Relaxed structures: C2/c Ta2O5(100) on R-3m RbErS2(10-14)

4 cells of Ta2O5(100) on 3 of RbErS2(10-14), with [010] along [3-2-1-1]; the film is strained by +0.9% and −0.7% in the plane and +0.0% along its normal. The learned potential PET-MAD placed the film on the substrate, for up to three pairs of terminations. DFT then relaxed up to 6 Å on each side of the interface, with the rest of the substrate held and the rest of the film rigid, and the same atoms of each slab alone.

The interface (21 Er, 120 O, 21 Rb, 42 S and 48 Ta atoms), relaxed in r2SCAN+rVV10:
252
Lattice="3.9993 8.9001 0 -7.9986 8.9001 0 0 0 51.84" pbc="T T F"
Rb -3.993 6.866 6.802
Rb 0.006 6.866 6.802
Rb -3.993 15.766 6.802
S -5.997 9.522 6.851
S -1.998 9.522 6.851
S 2.002 9.522 6.851
Er 0 2.354 7.294
S -1.999 4.267 7.281
Er -3.999 11.254 7.294
Er 0 11.254 7.294
S -5.998 13.167 7.281
S -1.999 13.167 7.281
S 0.001 2.446 9.94
S -3.999 11.346 9.94
S 0.001 11.346 9.94
Er -2 4.362 10.045
Rb -5.997 8.732 10.034
Rb -1.997 8.732 10.034
Rb 2.002 8.732 10.034
Er -6 13.262 10.045
Er -2 13.262 10.045
S -3.999 6.201 10.255
S 0 6.201 10.255
S -3.999 15.101 10.255
S -2 4.314 12.832
S -5.999 13.214 12.832
S -2 13.214 12.832
Rb 0 1.712 13.061
Er -3.999 6.162 13.061
Er 0 6.162 13.061
Rb -3.999 10.612 13.061
Rb 0 10.612 13.061
Er -3.999 15.062 13.061
S -5.999 8.009 13.29
S -2 8.009 13.29
S 2 8.009 13.29
S -3.999 6.111 15.792
S 0 6.111 15.792
S -3.999 15.011 15.792
Rb -2 3.509 16.021
Er -5.999 7.959 16.021
Er -2 7.959 16.021
Er 2 7.959 16.021
Rb -5.999 12.409 16.021
Rb -2 12.409 16.021
S 0 0.906 16.25
S -3.999 9.807 16.25
S 0 9.807 16.25
S -5.999 7.908 18.753
S -2 7.908 18.753
S 2 7.908 18.753
Er 0 0.856 18.982
Rb -3.999 5.306 18.982
Rb 0 5.306 18.982
Er -3.999 9.756 18.982
Er 0 9.756 18.982
Rb -3.999 14.206 18.982
S -2 2.704 19.211
S -5.999 11.604 19.211
S -2 11.604 19.211
S 0.005 0.805 21.734
S -3.98 9.733 21.727
S -0.016 9.715 21.713
Rb -5.986 7.129 21.854
Er -1.993 11.58 21.927
Er -1.985 2.644 21.96
Rb -1.994 7.116 21.989
Er -6.008 11.581 21.958
S -3.958 4.517 22.115
Rb 1.974 7.124 22.069
S -4.009 13.439 22.16
S -0.027 4.496 22.33
S -5.902 11.552 24.621
S -2.106 2.529 24.686
S -1.963 11.592 24.684
Er -4.017 4.518 24.805
Rb -0.162 8.914 24.904
Rb -3.997 9.013 24.942
Er -3.882 13.414 24.863
S -1.993 15.208 24.877
Er -0.051 4.21 25.129
Rb 3.912 8.936 25.061
S -1.988 6.269 25.281
S 1.745 6.179 25.462
O -3.979 4.837 27.13
O -1.148 4.141 27.197
O -3.512 13.212 27.309
O 1.12 3.017 27.387
O -4.169 10.751 27.388
O 0.893 8.775 27.463
O -1.77 9.376 27.486
O -4.641 16.345 27.474
Ta -2.113 5.841 27.767
O -2.143 15.454 27.833
Ta 1.556 6.978 27.897
O -0.42 6.554 28.036
Ta -1.655 13.601 27.988
O -3.248 7.348 28.053
Ta -5.197 12.365 28.056
O -0.043 0.865 28.18
Ta -0.695 2.61 28.299
Ta -3.554 9.258 28.331
Ta -0.213 10.12 28.339
O 2.148 5.203 28.447
O 1.461 11.134 28.449
O -1.243 11.753 28.392
Ta -7.113 8.005 28.48
O -5.445 8.908 28.565
O -2.234 5.208 29.723
O 1.744 7.44 29.855
O -5.166 11.81 29.859
O -1.339 13.998 29.855
O -0.212 3.139 30.024
O -0.346 9.44 30.057
O -3.151 9.809 30.059
O -3.458 16.172 30.146
O 0.061 5.848 31.285
O -2.199 7.452 31.29
O -4.913 8.044 31.303
O -7.164 9.7 31.284
O 2.101 10.253 31.281
O -0.172 11.893 31.292
O -5.205 14.12 31.309
O -2.922 12.479 31.351
Ta -1.746 5.551 31.515
Ta 1.781 6.756 31.59
Ta -1.196 13.391 31.638
Ta -0.185 2.269 31.734
Ta 0.336 10.041 31.748
Ta -4.711 12.277 31.678
Ta -6.678 7.815 31.795
Ta -3.178 8.935 31.759
O -3.686 5.528 32.433
O 1.321 3.292 32.495
O -1.5 3.773 32.467
O 3.303 7.769 32.511
O 0.545 8.223 32.496
O -1.676 9.971 32.521
O -4.495 10.441 32.504
O -2.455 14.887 32.505
O -0.652 1.505 33.61
O 1.347 5.955 33.61
O -1.435 6.422 33.62
O -3.652 8.18 33.61
O -6.434 8.647 33.62
O 0.564 10.872 33.62
O -1.652 12.63 33.61
O -4.435 13.097 33.62
Ta -1.934 3.019 34.423
Ta 1.57 4.157 34.417
Ta -3.429 6.383 34.417
Ta 0.065 7.469 34.423
Ta 3.57 8.607 34.417
Ta -4.934 9.694 34.423
Ta -1.429 10.832 34.417
Ta -2.934 14.145 34.423
O -0.207 3.906 34.806
O -2.959 4.491 34.811
O -5.206 6.131 34.806
O 1.793 8.356 34.806
O -0.959 8.941 34.811
O -3.206 10.582 34.806
O -5.958 11.166 34.811
O -3.959 15.616 34.811
O -1.863 2.222 36.158
O 0.137 6.672 36.158
O -2.82 6.869 36.161
O -4.862 8.897 36.158
O -7.819 9.094 36.161
O -0.821 11.319 36.161
O -2.863 13.347 36.158
O -5.82 13.543 36.161
O 0.527 2.955 37.511
O -1.718 4.592 37.507
O -4.472 5.18 37.511
O 2.527 7.405 37.511
O 0.282 9.042 37.507
O -2.472 9.63 37.511
O -4.718 11.267 37.507
O -2.718 15.717 37.507
Ta -1.249 2.699 37.901
Ta -2.744 6.062 37.891
Ta 0.75 7.149 37.901
Ta -4.249 9.374 37.901
Ta -0.744 10.512 37.891
Ta -5.744 12.737 37.891
Ta -2.249 13.824 37.901
Ta -3.744 17.187 37.891
O 0.974 5.353 38.709
O -1.244 7.11 38.698
O -4.025 7.578 38.709
O -6.243 9.335 38.698
O 2.974 9.803 38.709
O 0.756 11.56 38.698
O -2.026 12.028 38.709
O -4.244 13.785 38.698
O -0.997 3.557 39.82
O -3.214 5.315 39.81
O 1.002 8.007 39.82
O -1.214 9.765 39.81
O -3.997 10.232 39.82
O -6.213 11.99 39.81
O -1.997 14.682 39.82
O -4.214 16.441 39.81
Ta -2.997 3.504 40.618
Ta 0.499 4.594 40.622
Ta -4.501 6.819 40.622
Ta -0.997 7.954 40.618
Ta 2.498 9.044 40.622
Ta -5.996 10.179 40.618
Ta -2.501 11.27 40.622
Ta -3.997 14.629 40.618
O 0.226 1.044 41.016
O 2.225 5.495 41.016
O -0.511 6.078 41.015
O -2.774 7.72 41.016
O -5.51 8.303 41.015
O 1.488 10.528 41.015
O -0.774 12.17 41.016
O -3.511 12.753 41.015
O 0.552 3.824 42.358
O -2.379 3.988 42.353
O -4.447 6.049 42.358
O 2.551 8.274 42.358
O -0.379 8.438 42.353
O -2.448 10.499 42.358
O -5.378 10.663 42.353
O -3.379 15.113 42.353
Ta -2.53 3.433 44.154
Ta 0.87 4.313 44.158
O 0.369 6.171 44.187
Ta -4.129 6.538 44.158
O -2.251 7.012 44.166
Ta -0.53 7.883 44.154
O -4.63 8.396 44.187
Ta 2.869 8.763 44.158
O -7.25 9.237 44.166
Ta -5.529 10.108 44.154
O 2.369 10.621 44.187
Ta -2.13 10.989 44.158
O -0.251 11.462 44.166
O -2.63 12.846 44.187
O -5.251 13.687 44.166
Ta -3.529 14.559 44.154
O -0.887 4.062 44.943
O 1.113 8.512 44.943
O -3.886 10.737 44.943
O -1.886 15.187 44.943
O -3.51 4.899 44.961
O -1.51 9.349 44.961
O -6.509 11.574 44.961
O -4.51 16.024 44.961

The strained slab of C2/c Ta2O5(100) alone (120 O and 48 Ta atoms), relaxed in r2SCAN+rVV10:
168
Lattice="3.9993 8.9001 0 -7.9986 8.9001 0 0 0 30.72" pbc="T T F"
O 1.202 2.819 6.577
O -1.17 4.218 6.559
O -3.797 5.043 6.577
O 3.202 7.268 6.577
O 0.83 8.668 6.559
O -1.797 9.493 6.577
O -4.169 10.893 6.559
O -2.17 15.343 6.559
O -0.055 0.718 7.37
Ta -0.559 2.581 7.361
O 1.945 5.169 7.37
Ta -2.162 5.681 7.363
O -0.433 6.551 7.383
Ta 1.441 7.031 7.361
O -3.054 7.394 7.37
O -5.432 8.775 7.383
Ta -3.558 9.256 7.361
Ta -0.162 10.131 7.363
O 1.567 11 7.383
O -1.055 11.843 7.37
Ta -5.161 12.357 7.363
O -3.432 13.226 7.383
Ta -1.559 13.706 7.361
Ta -3.162 16.806 7.363
O -0.232 3.071 9.157
O -2.307 5.115 9.161
O 1.768 7.521 9.158
O -0.307 9.566 9.161
O -3.231 9.746 9.158
O -5.306 11.791 9.16
O -1.231 14.196 9.157
O -3.306 16.241 9.161
O 0.079 5.849 10.509
O -2.186 7.487 10.511
O -4.92 8.074 10.509
O -7.185 9.712 10.511
O 2.078 10.299 10.509
O -0.186 11.937 10.511
O -2.921 12.524 10.509
O -5.185 14.162 10.511
Ta -0.199 2.302 10.895
Ta -1.705 5.612 10.897
Ta 1.801 6.752 10.895
Ta -6.704 7.837 10.897
Ta -3.198 8.977 10.895
Ta 0.295 10.062 10.897
Ta -4.704 12.287 10.897
Ta -1.199 13.427 10.895
O 1.308 3.333 11.699
O -1.483 3.799 11.704
O -3.691 5.558 11.699
O 3.307 7.783 11.699
O 0.517 8.249 11.704
O -1.692 10.008 11.699
O -4.482 10.474 11.704
O -2.483 14.924 11.704
O -0.658 1.53 12.813
O 1.342 5.98 12.813
O -1.441 6.447 12.823
O -3.657 8.205 12.813
O -6.44 8.672 12.823
O 0.559 10.897 12.823
O -1.658 12.655 12.813
O -4.44 13.122 12.823
Ta -1.94 3.044 13.626
Ta 1.565 4.182 13.62
Ta -3.434 6.407 13.62
Ta 0.06 7.494 13.626
Ta 3.565 8.632 13.62
Ta -4.939 9.719 13.626
Ta -1.435 10.857 13.62
Ta -2.94 14.169 13.626
O -0.212 3.931 14.009
O -2.964 4.516 14.014
O -5.211 6.156 14.009
O 1.788 8.381 14.009
O -0.965 8.966 14.014
O -3.212 10.606 14.009
O -5.964 11.191 14.014
O -3.964 15.641 14.014
O -1.868 2.247 15.361
O 0.131 6.697 15.361
O -2.826 6.893 15.364
O -4.868 8.922 15.361
O -7.825 9.118 15.364
O -0.826 11.343 15.364
O -2.868 13.372 15.361
O -5.825 13.568 15.364
O 0.522 2.98 16.714
O -1.724 4.617 16.71
O -4.478 5.205 16.714
O 2.521 7.43 16.714
O 0.276 9.067 16.71
O -2.478 9.655 16.714
O -4.723 11.292 16.71
O -2.723 15.742 16.71
Ta -1.255 2.724 17.104
Ta -2.75 6.087 17.093
Ta 0.745 7.174 17.104
Ta -4.254 9.399 17.104
Ta -0.75 10.537 17.093
Ta -5.749 12.762 17.093
Ta -2.255 13.849 17.104
Ta -3.749 17.212 17.093
O 0.968 5.378 17.912
O -1.25 7.135 17.901
O -4.031 7.603 17.912
O -6.249 9.36 17.901
O 2.968 9.828 17.912
O 0.75 11.585 17.901
O -2.031 12.053 17.912
O -4.249 13.81 17.901
O -1.003 3.582 19.023
O -3.219 5.34 19.013
O 0.997 8.032 19.023
O -1.22 9.79 19.013
O -4.002 10.257 19.023
O -6.219 12.015 19.013
O -2.003 14.707 19.023
O -4.219 16.465 19.013
Ta -3.002 3.529 19.821
Ta 0.493 4.619 19.825
Ta -4.506 6.844 19.825
Ta -1.003 7.979 19.821
Ta 2.493 9.069 19.825
Ta -6.002 10.204 19.821
Ta -2.506 11.294 19.825
Ta -4.002 14.654 19.821
O 0.22 1.069 20.219
O 2.22 5.519 20.219
O -0.517 6.103 20.218
O -2.779 7.745 20.219
O -5.516 8.328 20.218
O 1.483 10.553 20.218
O -0.78 12.194 20.219
O -3.516 12.778 20.218
O 0.546 3.849 21.561
O -2.384 4.013 21.555
O -4.453 6.074 21.561
O 2.546 8.299 21.561
O -0.385 8.463 21.555
O -2.453 10.524 21.561
O -5.384 10.688 21.555
O -3.384 15.138 21.555
Ta -2.535 3.458 23.357
Ta 0.864 4.338 23.361
O 0.364 6.196 23.39
Ta -4.135 6.563 23.361
O -2.257 7.037 23.369
Ta -0.536 7.908 23.357
O -4.635 8.421 23.39
Ta 2.864 8.788 23.361
O -7.256 9.262 23.369
Ta -5.535 10.133 23.357
O 2.364 10.646 23.39
Ta -2.135 11.013 23.361
O -0.257 11.487 23.369
O -2.636 12.871 23.39
O -5.256 13.712 23.369
Ta -3.535 14.583 23.357
O -0.892 4.087 24.145
O 1.107 8.537 24.145
O -3.892 10.762 24.145
O -1.892 15.212 24.145
O -3.515 4.924 24.164
O -1.516 9.374 24.164
O -6.515 11.599 24.164
O -4.515 16.049 24.164
